Relaxed structures from a DFT study of these cases:
- bis(cyclopentadienyl)ruthenium adsorbed on a full inhibitor layer of acetic acid (bound by AcOH → C2H3O2* + ½ H2; 7.6 per nm²) on bare Ru(0001)
- the reaction [C2H3O2]* + RuCp2 → C5H5* + [C2H3O2]Ru(C5H5)* (RuCp2 = bis(cyclopentadienyl)ruthenium) at a full inhibitor layer of acetic acid (bound by AcOH → C2H3O2* + ½ H2; 7.6 per nm²) on bare Ru(0001)
- the reaction RuCp2 → C10H9Ru* + H* (by C-H scission; RuCp2 = bis(cyclopentadienyl)ruthenium) at a full inhibitor layer of acetic acid (bound by AcOH → C2H3O2* + ½ H2; 7.6 per nm²) on bare Ru(0001)
- bis(cyclopentadienyl)ruthenium adsorbed on a full inhibitor layer of acetic acid (bound by AcOH → C2H3O2* + ½ H2; 7.6 per nm²), less one molecule per cell, on bare Ru(0001)
- the reaction RuCp2 → C10H9Ru* + H* (by C-H scission; RuCp2 = bis(cyclopentadienyl)ruthenium) at a full inhibitor layer of acetic acid (bound by AcOH → C2H3O2* + ½ H2; 7.6 per nm²), less one molecule per cell, on bare Ru(0001)

They can include metastable forms and reference structures, such as a clean host or a free molecule. Learned potentials proposed many of the starting structures, and made any amorphous part.

A slab (C34H46O24Ru101), relaxed in r2SCAN+rVV10 with the first 50 atoms held:
205
Lattice="13.485 0 0 -6.7425 11.6784 0 0 0 30" pbc="T T F"
Ru 0 1.557 6
Ru 2.697 1.557 6
Ru 5.394 1.557 6
Ru 8.091 1.557 6
Ru 10.788 1.557 6
Ru -1.349 3.893 6
Ru 1.348 3.893 6
Ru 4.045 3.893 6
Ru 6.742 3.893 6
Ru 9.439 3.893 6
Ru -2.697 6.229 6
Ru 0 6.229 6
Ru 2.697 6.229 6
Ru 5.394 6.229 6
Ru 8.091 6.229 6
Ru -4.046 8.564 6
Ru -1.349 8.564 6
Ru 1.348 8.564 6
Ru 4.045 8.564 6
Ru 6.742 8.564 6
Ru -5.394 10.9 6
Ru -2.697 10.9 6
Ru 0 10.9 6
Ru 2.697 10.9 6
Ru 5.394 10.9 6
Ru 1.348 0.779 8.126
Ru 4.045 0.779 8.126
Ru 6.742 0.779 8.126
Ru 9.439 0.779 8.126
Ru 12.136 0.779 8.126
Ru 0 3.114 8.126
Ru 2.697 3.114 8.126
Ru 5.394 3.114 8.126
Ru 8.091 3.114 8.126
Ru 10.788 3.114 8.126
Ru -1.349 5.45 8.126
Ru 1.348 5.45 8.126
Ru 4.045 5.45 8.126
Ru 6.742 5.45 8.126
Ru 9.439 5.45 8.126
Ru -2.697 7.786 8.126
Ru 0 7.786 8.126
Ru 2.697 7.786 8.126
Ru 5.394 7.786 8.126
Ru 8.091 7.786 8.126
Ru -4.046 10.121 8.126
Ru -1.349 10.121 8.126
Ru 1.348 10.121 8.126
Ru 4.045 10.121 8.126
Ru 6.742 10.121 8.126
Ru 0.004 1.562 10.247
Ru 4.049 3.888 10.245
Ru 2.687 6.225 10.242
Ru 5.389 6.223 10.247
Ru 4.044 8.568 10.243
Ru 6.747 8.567 10.25
Ru 5.401 10.907 10.25
Ru 2.703 1.551 10.256
Ru 5.4 1.554 10.261
Ru 8.091 1.554 10.256
Ru 10.791 1.561 10.261
Ru -1.348 3.892 10.257
Ru 1.35 3.897 10.253
Ru 6.747 3.895 10.259
Ru 9.443 3.887 10.266
Ru -2.705 6.228 10.25
Ru -0.004 6.231 10.251
Ru 8.091 6.221 10.253
Ru -4.044 8.561 10.252
Ru -1.349 8.568 10.255
Ru 1.351 8.566 10.252
Ru -5.403 10.895 10.261
Ru -2.696 10.9 10.263
Ru -0.005 10.899 10.26
Ru 2.696 10.905 10.256
Ru 5.393 7.782 12.235
Ru 1.353 0.751 12.284
Ru 4.076 0.795 12.308
Ru 6.776 0.752 12.303
Ru 9.484 0.795 12.312
Ru 12.143 0.779 12.286
Ru 0.037 3.114 12.295
Ru 2.679 3.12 12.287
Ru 5.395 3.093 12.29
Ru 8.097 3.12 12.295
Ru 10.823 3.139 12.31
Ru -1.371 5.445 12.283
Ru 4.037 5.444 12.266
Ru 9.398 5.439 12.31
Ru 1.334 5.482 12.294
Ru 6.684 5.473 12.307
Ru -2.694 7.794 12.291
Ru 0.022 7.775 12.286
Ru 2.735 7.801 12.285
Ru 8.084 7.785 12.275
Ru -4.065 10.145 12.302
Ru -1.37 10.094 12.307
Ru 1.338 10.135 12.292
Ru 4.047 10.103 12.275
Ru 6.725 10.072 12.31
O 1.393 0.585 14.338
O 12.023 0.75 14.325
O 5.338 2.92 14.346
O 8.123 3.285 14.339
O -1.457 5.337 14.337
O 4.098 5.46 14.309
O 0.172 7.642 14.342
O 7.977 7.838 14.316
O -2.638 7.943 14.337
O 4.013 9.934 14.336
O 6.938 0.555 14.365
O 9.777 0.842 14.389
O 4.228 0.969 14.392
O 0.264 3.103 14.361
O 2.505 3.152 14.35
O 11.012 3.341 14.399
O 9.128 5.298 14.379
O 6.33 5.625 14.424
O 1.293 5.703 14.364
O 2.997 7.942 14.377
O 6.653 9.65 14.411
O -1.495 9.878 14.369
O 1.262 10.263 14.362
O -4.173 10.361 14.393
C 10.918 0.811 14.928
C 4.827 1.933 14.941
C 1.387 3.112 14.931
C -1.945 4.349 14.944
C 8.548 4.318 14.925
C 5.181 5.535 14.941
C 0.779 6.705 14.925
C 7.299 8.697 14.934
C -2.086 8.909 14.927
C 3.511 8.949 14.935
C 0.706 11.235 14.939
C -4.761 11.331 14.945
C 11.009 0.838 16.427
C 4.977 1.932 16.436
C 1.395 3.112 16.432
C 8.352 4.336 16.414
C -1.894 4.426 16.442
C 5.025 5.595 16.438
C 0.878 6.805 16.421
C 7.259 8.511 16.426
C -2.117 8.889 16.425
C 3.587 8.985 16.436
C 0.631 11.206 16.438
C -4.804 11.402 16.444
H 7.339 4.001 16.625
H 6.697 7.6 16.639
H 11.815 1.511 16.715
H 6.035 2.059 16.668
H 4.242 4.899 16.737
H 4.678 6.596 16.699
H 0.962 7.852 16.705
H 4.631 9.088 16.732
H -0.412 11.289 16.735
H 7.915 0.382 16.846
H 2.545 0.568 16.766
H 0.563 2.523 16.815
H 2.336 2.725 16.811
H 1.288 4.142 16.773
H -0.851 4.459 16.751
H 8.533 5.329 16.822
H -2.373 5.353 16.761
H 1.74 6.246 16.782
H -2.844 8.162 16.781
H 8.274 8.348 16.789
H -1.129 8.609 16.794
H -2.346 9.882 16.809
H 3.059 9.867 16.795
H 1.04 10.278 16.828
H 4.531 11.517 16.776
H -5.832 11.593 16.755
H 4.611 1.007 16.874
H 10.069 1.149 16.878
H 4.44 2.78 16.859
H 9.032 3.615 16.87
H 11.11 3.573 16.909
H -0.034 6.406 16.87
H 3.157 8.094 16.882
H 6.805 9.358 16.934
H -4.429 10.492 16.902
H 5.951 5.391 16.966
H 9.851 5.171 19.077
H 7.942 7.076 19.115
C -3.476 6.223 19.259
C 8.998 7.232 19.281
C -2.219 6.851 19.517
H -1.261 6.356 19.562
C -3.854 8.485 19.553
H -4.348 9.442 19.626
C -2.453 8.248 19.701
H -1.701 8.995 19.903
Ru -3.531 7.141 21.235
H 9.28 4.653 22.61
H 7.459 6.64 22.669
C 9.486 5.696 22.796
C 8.521 6.748 22.826
H -1.781 5.729 23.102
C -2.716 6.266 23.057
C -4.277 7.969 23.105
C -2.888 7.671 23.248
H -4.728 8.946 23.194
H -2.105 8.382 23.462

A slab (C34H46O24Ru101), relaxed in r2SCAN+rVV10 with the first 50 atoms held:
205
Lattice="13.485 0 0 -6.7425 11.6784 0 0 0 30" pbc="T T F"
Ru 0 1.557 6
Ru 2.697 1.557 6
Ru 5.394 1.557 6
Ru 8.091 1.557 6
Ru 10.788 1.557 6
Ru -1.349 3.893 6
Ru 1.348 3.893 6
Ru 4.045 3.893 6
Ru 6.742 3.893 6
Ru 9.439 3.893 6
Ru -2.697 6.229 6
Ru 0 6.229 6
Ru 2.697 6.229 6
Ru 5.394 6.229 6
Ru 8.091 6.229 6
Ru -4.046 8.564 6
Ru -1.349 8.564 6
Ru 1.348 8.564 6
Ru 4.045 8.564 6
Ru 6.742 8.564 6
Ru -5.394 10.9 6
Ru -2.697 10.9 6
Ru 0 10.9 6
Ru 2.697 10.9 6
Ru 5.394 10.9 6
Ru 1.348 0.779 8.126
Ru 4.045 0.779 8.126
Ru 6.742 0.779 8.126
Ru 9.439 0.779 8.126
Ru 12.136 0.779 8.126
Ru 0 3.114 8.126
Ru 2.697 3.114 8.126
Ru 5.394 3.114 8.126
Ru 8.091 3.114 8.126
Ru 10.788 3.114 8.126
Ru -1.349 5.45 8.126
Ru 1.348 5.45 8.126
Ru 4.045 5.45 8.126
Ru 6.742 5.45 8.126
Ru 9.439 5.45 8.126
Ru -2.697 7.786 8.126
Ru 0 7.786 8.126
Ru 2.697 7.786 8.126
Ru 5.394 7.786 8.126
Ru 8.091 7.786 8.126
Ru -4.046 10.121 8.126
Ru -1.349 10.121 8.126
Ru 1.348 10.121 8.126
Ru 4.045 10.121 8.126
Ru 6.742 10.121 8.126
Ru 0.003 1.562 10.247
Ru 4.05 3.889 10.248
Ru -2.704 6.23 10.25
Ru 2.687 6.223 10.242
Ru 5.388 6.223 10.246
Ru 1.349 8.565 10.248
Ru 4.044 8.569 10.241
Ru 6.748 8.566 10.25
Ru 5.399 10.908 10.248
Ru 2.702 1.552 10.254
Ru 5.4 1.555 10.259
Ru 8.089 1.556 10.256
Ru 10.792 1.56 10.258
Ru -1.348 3.893 10.255
Ru 1.351 3.896 10.252
Ru 6.748 3.894 10.259
Ru 9.442 3.888 10.264
Ru -0.004 6.23 10.251
Ru 8.092 6.222 10.253
Ru -4.045 8.558 10.254
Ru -1.35 8.567 10.256
Ru -5.402 10.896 10.257
Ru -2.696 10.898 10.258
Ru -0.005 10.9 10.258
Ru 2.697 10.904 10.254
Ru 5.392 7.781 12.232
Ru 1.354 0.751 12.284
Ru 4.075 0.792 12.295
Ru 6.777 0.751 12.304
Ru 9.486 0.794 12.303
Ru 12.143 0.779 12.287
Ru 0.038 3.114 12.292
Ru 2.68 3.119 12.287
Ru 5.395 3.09 12.293
Ru 8.099 3.122 12.299
Ru 10.822 3.141 12.304
Ru -1.371 5.447 12.28
Ru 4.037 5.445 12.272
Ru 9.399 5.442 12.306
Ru 1.334 5.481 12.293
Ru 6.683 5.471 12.303
Ru -2.694 7.796 12.296
Ru 0.022 7.775 12.286
Ru 2.733 7.801 12.276
Ru 8.079 7.787 12.287
Ru -4.065 10.145 12.297
Ru -1.367 10.095 12.303
Ru 1.339 10.134 12.287
Ru 4.046 10.102 12.279
Ru 6.726 10.078 12.3
O 1.402 0.579 14.342
O 12.019 0.754 14.334
O 8.129 3.302 14.349
O -1.457 5.336 14.334
O 4.111 5.46 14.324
O 0.174 7.642 14.345
O 7.933 7.859 14.346
O -2.63 7.961 14.348
O 6.955 0.559 14.373
O 9.773 0.844 14.371
O 4.224 0.943 14.364
O 5.34 2.89 14.358
O 0.264 3.099 14.356
O 2.505 3.144 14.355
O 11.012 3.338 14.387
O 9.14 5.312 14.369
O 6.346 5.6 14.408
O 1.291 5.699 14.363
O 2.992 7.924 14.353
O 6.651 9.704 14.379
O -1.482 9.895 14.364
O 4.017 9.912 14.353
O 1.278 10.265 14.351
O -4.166 10.355 14.382
C 10.909 0.824 14.925
C 4.835 1.888 14.933
C 1.385 3.103 14.931
C -1.932 4.337 14.935
C 8.542 4.345 14.924
C 5.205 5.489 14.943
C 0.784 6.705 14.926
C 7.254 8.738 14.934
C -2.083 8.938 14.927
C 3.528 8.909 14.932
C -4.741 11.328 14.942
C 0.769 11.259 14.939
C 10.952 0.875 16.425
C 4.982 1.814 16.426
C 1.384 3.096 16.432
C -1.835 4.376 16.43
C 8.324 4.424 16.406
C 5.11 5.378 16.439
C 0.899 6.808 16.421
C 7.106 8.585 16.422
C -2.142 8.942 16.426
C 3.614 8.861 16.432
C 0.853 11.248 16.437
C -4.739 11.398 16.441
H 6.328 7.843 16.606
H 2.695 0.504 16.746
H 5.957 2.208 16.708
H 7.427 3.871 16.67
H 5.21 4.325 16.698
H -0.785 4.451 16.7
H 8.233 5.466 16.704
H 0.942 7.855 16.711
H 1.903 11.234 16.724
H 4.883 0.785 16.764
H 11.891 1.317 16.752
H 10.101 1.438 16.806
H 0.507 2.574 16.81
H 2.285 2.631 16.815
H 1.365 4.13 16.781
H -2.341 5.265 16.806
H 4.131 5.713 16.774
H 1.789 6.286 16.768
H 3.707 7.834 16.775
H -1.395 8.242 16.807
H -3.12 8.595 16.751
H 4.455 9.453 16.781
H -1.942 9.935 16.822
H 0.383 10.339 16.816
H 4.159 11.536 16.815
H -5.734 11.676 16.79
H 7.124 0.443 16.872
H 4.216 2.424 16.907
H 11.23 3.485 16.885
H 9.166 3.981 16.936
H 5.906 5.92 16.942
H 0.018 6.361 16.886
H 8.029 8.209 16.86
H 2.696 9.272 16.851
H 6.808 9.519 16.89
H -4.424 10.461 16.887
H -3.703 6.649 17.746
C -3.897 6.817 18.793
H 10.029 2.897 18.885
H -1.053 4.106 19.134
H 7.557 5.917 19.081
C 8.408 6.432 19.5
H -2.051 7.879 19.482
C -3.022 7.47 19.714
C 10.431 3.337 19.785
C -1.783 3.975 19.918
Ru 10.127 5.416 20.375
C 8.555 6.847 20.859
C -3.66 7.486 20.991
C 9.783 3.374 21.057
H 8.807 2.973 21.282
C -1.646 4.405 21.272
H 7.834 6.701 21.648
H -0.796 4.922 21.69
H -3.253 7.907 21.898
C 10.653 4.034 21.976
H 10.45 4.221 23.019

A slab (C32H43O22Ru101), relaxed in r2SCAN+rVV10 with the first 50 atoms held:
198
Lattice="13.485 0 0 -6.7425 11.6784 0 0 0 30" pbc="T T F"
Ru 0 1.557 6
Ru 2.697 1.557 6
Ru 5.394 1.557 6
Ru 8.091 1.557 6
Ru 10.788 1.557 6
Ru -1.349 3.893 6
Ru 1.348 3.893 6
Ru 4.045 3.893 6
Ru 6.742 3.893 6
Ru 9.439 3.893 6
Ru -2.697 6.229 6
Ru 0 6.229 6
Ru 2.697 6.229 6
Ru 5.394 6.229 6
Ru 8.091 6.229 6
Ru -4.046 8.564 6
Ru -1.349 8.564 6
Ru 1.348 8.564 6
Ru 4.045 8.564 6
Ru 6.742 8.564 6
Ru -5.394 10.9 6
Ru -2.697 10.9 6
Ru 0 10.9 6
Ru 2.697 10.9 6
Ru 5.394 10.9 6
Ru 1.348 0.779 8.126
Ru 4.045 0.779 8.126
Ru 6.742 0.779 8.126
Ru 9.439 0.779 8.126
Ru 12.136 0.779 8.126
Ru 0 3.114 8.126
Ru 2.697 3.114 8.126
Ru 5.394 3.114 8.126
Ru 8.091 3.114 8.126
Ru 10.788 3.114 8.126
Ru -1.349 5.45 8.126
Ru 1.348 5.45 8.126
Ru 4.045 5.45 8.126
Ru 6.742 5.45 8.126
Ru 9.439 5.45 8.126
Ru -2.697 7.786 8.126
Ru 0 7.786 8.126
Ru 2.697 7.786 8.126
Ru 5.394 7.786 8.126
Ru 8.091 7.786 8.126
Ru -4.046 10.121 8.126
Ru -1.349 10.121 8.126
Ru 1.348 10.121 8.126
Ru 4.045 10.121 8.126
Ru 6.742 10.121 8.126
Ru 0.004 1.562 10.247
Ru 2.69 6.226 10.249
Ru 5.388 6.226 10.248
Ru 4.048 8.565 10.243
Ru 6.746 8.562 10.244
Ru -5.394 10.898 10.245
Ru 5.397 10.907 10.241
Ru 2.702 1.554 10.257
Ru 5.399 1.553 10.26
Ru 8.09 1.554 10.256
Ru 10.791 1.561 10.261
Ru -1.349 3.893 10.257
Ru 1.352 3.897 10.255
Ru 4.051 3.89 10.253
Ru 6.746 3.895 10.259
Ru 9.439 3.891 10.268
Ru -2.705 6.228 10.253
Ru -0.003 6.23 10.254
Ru 8.089 6.227 10.257
Ru -4.046 8.557 10.25
Ru -1.352 8.566 10.26
Ru 1.351 8.567 10.254
Ru -2.7 10.894 10.261
Ru -0.004 10.896 10.262
Ru 2.698 10.902 10.258
Ru 5.429 7.801 12.246
Ru 1.35 0.739 12.284
Ru 6.772 0.748 12.302
Ru 4.065 0.783 12.304
Ru 9.483 0.789 12.305
Ru 12.141 0.776 12.289
Ru 0.035 3.111 12.293
Ru 2.678 3.121 12.291
Ru 5.392 3.083 12.3
Ru 8.096 3.122 12.296
Ru 10.818 3.141 12.31
Ru -1.371 5.446 12.283
Ru 1.338 5.481 12.3
Ru 4.047 5.45 12.284
Ru 6.689 5.488 12.313
Ru 9.392 5.45 12.318
Ru -2.708 7.791 12.3
Ru 0.025 7.774 12.29
Ru 2.741 7.807 12.289
Ru 8.065 7.795 12.273
Ru -4.098 10.114 12.301
Ru -1.378 10.094 12.309
Ru 1.342 10.134 12.302
Ru 4.076 10.093 12.286
Ru 6.73 10.087 12.251
O 1.326 0.492 14.345
O 12.008 0.742 14.349
O 8.131 3.289 14.333
O -1.451 5.333 14.334
O 4.147 5.473 14.34
O 0.18 7.641 14.345
O 6.928 0.558 14.356
O 9.763 0.824 14.37
O 4.178 0.927 14.378
O 5.306 2.873 14.36
O 0.25 3.077 14.356
O 2.488 3.123 14.357
O 11.01 3.341 14.403
O 9.115 5.312 14.402
O 6.382 5.631 14.408
O 1.302 5.701 14.372
O -2.647 7.936 14.361
O 3.007 7.953 14.374
O -1.523 9.884 14.371
O 4.189 9.856 14.366
O -4.402 10.172 14.39
O 1.288 10.282 14.382
C 10.893 0.8 14.933
C 4.761 1.894 14.941
C 1.37 3.057 14.932
C -1.918 4.336 14.942
C 8.544 4.316 14.937
C 0.796 6.709 14.931
C -2.053 8.888 14.938
C 3.638 8.879 14.946
C -4.972 11.154 14.943
C 0.742 11.27 14.944
C 5.244 5.53 14.953
C 10.903 0.826 16.434
C 4.826 1.898 16.441
C 1.377 2.965 16.431
C 8.36 4.3 16.426
C -1.8 4.393 16.438
C 0.92 6.836 16.422
C -1.98 8.846 16.435
C 3.79 8.815 16.441
C -5.176 11.112 16.429
C 0.734 11.323 16.444
C 5.188 5.507 16.453
H 5.865 2.015 16.747
H 7.508 3.669 16.668
H -0.762 4.59 16.694
H 1.142 7.872 16.67
H 4.741 9.259 16.728
H -6.175 11.485 16.662
H 7.962 0.566 16.768
H 4.424 0.972 16.85
H 11.89 1.101 16.801
H 10.15 1.526 16.794
H 2.165 2.291 16.752
H 0.415 2.615 16.797
H 4.262 2.749 16.823
H 1.59 3.954 16.844
H 5.632 4.58 16.808
H -2.404 5.228 16.797
H 8.223 5.306 16.813
H 4.154 5.56 16.788
H 1.705 6.183 16.799
H -2.201 7.845 16.798
H 3.716 7.792 16.796
H -0.99 9.156 16.763
H -2.716 9.54 16.847
H -5.039 10.112 16.829
H -0.3 11.346 16.789
H 3.906 11.512 16.807
H 2.289 0.1 16.903
H 11.363 3.468 16.908
H 9.242 3.862 16.894
H 5.775 6.326 16.868
H -0.03 6.578 16.891
H -4.519 7.923 16.859
H 2.993 9.4 16.904
H 1.239 10.461 16.873
C 8.575 7.636 17.824
H 6.528 8.534 17.817
C 7.271 7.938 18.323
H -3.248 6.426 18.717
H -3.022 10.889 18.661
C 9.237 6.826 18.797
H -5.546 11.534 19.371
C 7.122 7.306 19.596
C -3.536 10.561 19.551
Ru -4.732 8.741 19.703
C 8.338 6.615 19.888
C -4.87 10.906 19.93
H 6.245 7.34 20.223
H -1.996 9.3 20.574
C -2.989 9.722 20.568
H 8.541 6.036 20.776
C -5.145 10.281 21.185
C -3.983 9.549 21.579
H 7.417 10.351 21.739
H -3.875 8.969 22.482

A slab (C32H43O22Ru101), relaxed in r2SCAN+rVV10 with the first 50 atoms held:
198
Lattice="13.485 0 0 -6.7425 11.6784 0 0 0 30" pbc="T T F"
Ru 0 1.557 6
Ru 2.697 1.557 6
Ru 5.394 1.557 6
Ru 8.091 1.557 6
Ru 10.788 1.557 6
Ru -1.349 3.893 6
Ru 1.348 3.893 6
Ru 4.045 3.893 6
Ru 6.742 3.893 6
Ru 9.439 3.893 6
Ru -2.697 6.229 6
Ru 0 6.229 6
Ru 2.697 6.229 6
Ru 5.394 6.229 6
Ru 8.091 6.229 6
Ru -4.046 8.564 6
Ru -1.349 8.564 6
Ru 1.348 8.564 6
Ru 4.045 8.564 6
Ru 6.742 8.564 6
Ru -5.394 10.9 6
Ru -2.697 10.9 6
Ru 0 10.9 6
Ru 2.697 10.9 6
Ru 5.394 10.9 6
Ru 1.348 0.779 8.126
Ru 4.045 0.779 8.126
Ru 6.742 0.779 8.126
Ru 9.439 0.779 8.126
Ru 12.136 0.779 8.126
Ru 0 3.114 8.126
Ru 2.697 3.114 8.126
Ru 5.394 3.114 8.126
Ru 8.091 3.114 8.126
Ru 10.788 3.114 8.126
Ru -1.349 5.45 8.126
Ru 1.348 5.45 8.126
Ru 4.045 5.45 8.126
Ru 6.742 5.45 8.126
Ru 9.439 5.45 8.126
Ru -2.697 7.786 8.126
Ru 0 7.786 8.126
Ru 2.697 7.786 8.126
Ru 5.394 7.786 8.126
Ru 8.091 7.786 8.126
Ru -4.046 10.121 8.126
Ru -1.349 10.121 8.126
Ru 1.348 10.121 8.126
Ru 4.045 10.121 8.126
Ru 6.742 10.121 8.126
Ru 2.689 6.225 10.25
Ru -4.05 8.557 10.243
Ru 4.049 8.568 10.245
Ru 6.742 8.559 10.242
Ru -2.694 10.9 10.246
Ru 0.008 1.559 10.257
Ru 2.702 1.556 10.255
Ru 5.398 1.552 10.259
Ru 8.089 1.556 10.258
Ru 10.791 1.563 10.262
Ru -1.349 3.89 10.259
Ru 1.35 3.898 10.258
Ru 4.051 3.891 10.253
Ru 6.747 3.895 10.259
Ru 9.44 3.891 10.27
Ru -2.704 6.228 10.254
Ru -0.003 6.232 10.256
Ru 5.387 6.225 10.25
Ru 8.091 6.225 10.254
Ru -1.349 8.565 10.257
Ru 1.35 8.567 10.255
Ru -5.398 10.899 10.251
Ru -0.002 10.897 10.264
Ru 2.699 10.903 10.259
Ru 5.401 10.903 10.252
Ru 5.416 7.79 12.246
Ru -4.055 10.107 12.244
Ru 1.359 0.729 12.295
Ru 6.769 0.75 12.304
Ru 4.058 0.78 12.302
Ru 9.479 0.793 12.304
Ru 12.132 0.783 12.292
Ru 0.035 3.109 12.301
Ru 2.676 3.121 12.291
Ru 5.392 3.084 12.299
Ru 8.094 3.125 12.3
Ru 10.818 3.142 12.314
Ru -1.372 5.445 12.283
Ru 1.334 5.485 12.305
Ru 4.044 5.45 12.284
Ru 6.691 5.486 12.306
Ru 9.393 5.453 12.318
Ru -2.718 7.796 12.295
Ru 0.018 7.778 12.292
Ru 2.737 7.806 12.289
Ru 8.084 7.791 12.265
Ru -1.383 10.098 12.307
Ru 1.343 10.135 12.301
Ru 4.065 10.099 12.285
Ru 6.768 10.1 12.296
O 8.123 3.31 14.342
O -1.459 5.345 14.334
O 4.149 5.473 14.341
O 0.142 7.647 14.348
O 1.364 0.411 14.368
O 6.918 0.557 14.36
O 9.742 0.838 14.373
O 11.986 0.769 14.355
O 4.172 0.931 14.368
O 5.301 2.878 14.358
O 0.254 3.058 14.374
O 2.491 3.127 14.351
O 11.005 3.352 14.409
O 9.114 5.33 14.4
O 1.283 5.715 14.379
O 6.38 5.684 14.399
O -2.746 7.984 14.367
O 3 7.95 14.376
O -1.592 9.914 14.386
O 4.132 9.883 14.353
O 7.024 10.119 14.38
O 1.264 10.274 14.38
C 10.869 0.828 14.938
C 4.748 1.899 14.934
C 1.38 3.05 14.939
C 8.541 4.338 14.94
C -1.931 4.351 14.947
C 5.244 5.57 14.949
C 0.758 6.715 14.935
C 3.612 8.895 14.939
C 0.717 11.26 14.945
C -2.14 8.927 14.951
C -5.911 11.104 14.95
C 10.886 0.874 16.438
C 4.789 1.905 16.435
C 1.421 2.933 16.435
C 8.363 4.331 16.43
C -1.828 4.423 16.443
C 5.189 5.57 16.45
C 0.855 6.837 16.429
C 3.787 8.846 16.432
C -5.85 11.093 16.45
C 0.687 11.291 16.446
C -2.113 8.886 16.451
H 2.039 2.076 16.699
H 7.437 3.813 16.668
H -0.794 4.63 16.71
H 1.18 7.848 16.674
H 4.797 9.178 16.675
H 0.282 0.234 16.83
H 7.933 0.516 16.793
H 4.368 0.984 16.835
H 11.813 1.327 16.784
H 10.028 1.434 16.806
H 5.824 2.016 16.761
H 0.423 2.805 16.845
H 4.221 2.759 16.805
H 5.545 4.607 16.811
H -2.441 5.259 16.787
H 8.359 5.339 16.835
H 4.164 5.711 16.784
H 1.551 6.108 16.837
H 3.607 7.847 16.817
H -2.357 7.886 16.798
H -1.131 9.187 16.812
H -4.822 11.268 16.772
H -0.35 11.337 16.776
H 4.091 11.534 16.825
H 11.328 3.505 16.92
H 1.886 3.827 16.854
H 9.178 3.766 16.882
H 5.846 6.338 16.859
H -0.133 6.694 16.868
H 8.609 8.071 16.942
H 3.083 9.538 16.897
H -2.856 9.581 16.851
H 7.279 10.151 16.855
H 1.164 10.41 16.868
C 8.387 7.753 17.951
H 6.292 8.483 18.274
H -3.283 11.109 18.475
H -3.23 6.679 18.575
C 7.156 7.956 18.648
C 9.252 7.003 18.807
C -3.659 10.772 19.428
H -5.73 11.625 19.487
Ru -4.714 8.892 19.772
C 7.26 7.33 19.929
C 8.555 6.738 20.025
C -4.952 11.051 19.967
H -1.928 9.631 20.269
C -2.937 9.995 20.383
H 6.493 7.308 20.688
H 8.942 6.19 20.87
C -5.027 10.449 21.261
C -3.782 9.796 21.518
H -5.874 10.486 21.929
H -3.526 9.25 22.412
